Crystal record: YTeH (P63/mmc)

YTeH was built from YSeH (P63/mmc; itself a constructed crystal) by replacing Se by Te.

How was it computed?
The geometry is from r2SCAN (VASP, 520 eV cutoff) under symmetry constraints. Single-point runs followed with the hybrid HSE06 (VASP).

Computing times, on virtual CPUs of a shared Intel Xeon server
Method | k-points | One run
r2SCAN (VASP) | 8×8×4 | not given
TASK (GPAW) | 8×8×4 | 50 s on 2 CPUs
HSE06 (VASP) | 5×5×2 | not given
DD-RSH-CAM (VASP) | 5×5×2 | not given
One run is the wall time to compute the 6-atom cell from scratch, at fixed geometry with those k-points, plus any analysis of its bands, orbitals and charges, which differs between methods. One run of DD-RSH-CAM (VASP) leaves out the run for its permittivity.

Spin-orbit coupling is left out of the gap, though the crystal holds Te. A mobility here is the drift mobility that phonons alone allow, with no impurities, defects or alloy disorder; a Hall mobility can be 0.6 to 2 times that. It is from the Boltzmann equation at the r2SCAN geometry, with bands fitted to a separate HSE06 run and spin–orbit coupling added. The phonons and couplings are PBEsol's, as the program for them takes no meta-GGA. The phonons are adjusted to match the speeds of sound and zone-centre vibrations of r2SCAN (VASP), and PBEsol's permittivity is lowered by a rule tuned to measured ones. In tests with r2SCAN the mobility was 0.7 to 1.2 times the highest measured one for the purest crystals (Si, Ge, GaAs and InP). Across 33 crystals this ratio was typically 1.3, as it was with PBEsol, and between 0.8 and 5 in four cases out of five. A change of under about 10% can be numerical. For electrons, two kinds of valley lie so close in energy that HSE06's usual error could change the mobility greatly.

Where are the atoms?
The crystal is hexagonal (P63/mmc). Its primitive cell in POSCAR format:
YTeH
1.0
3.9929 0 0
-1.9964 3.4579 0
0 0 8.5801
H Te Y
2 2 2
Direct
0.3333 0.6667 0.75
0.6667 0.3333 0.25
0 0 0
0 0 0.5
0.3333 0.6667 0.25
0.6667 0.3333 0.75

What does the calculation predict?
Property | r2SCAN | HSE06
Band gap (eV) | 2.02 | 2.37
Formation energy (eV/atom) | −1.312 | n/a
Volume per atom (Å³) | 19.74 | n/a
Electron mobility at 300 K (mean over directions), in cm²/(V s) | 115 | n/a

In r2SCAN the gap is direct; the valence edge is mainly Te p, H s and Y d; the conduction edge is mainly Y d.

What is known of its stability?
At 0 K, r2SCAN finds no imaginary vibration at the zone centre.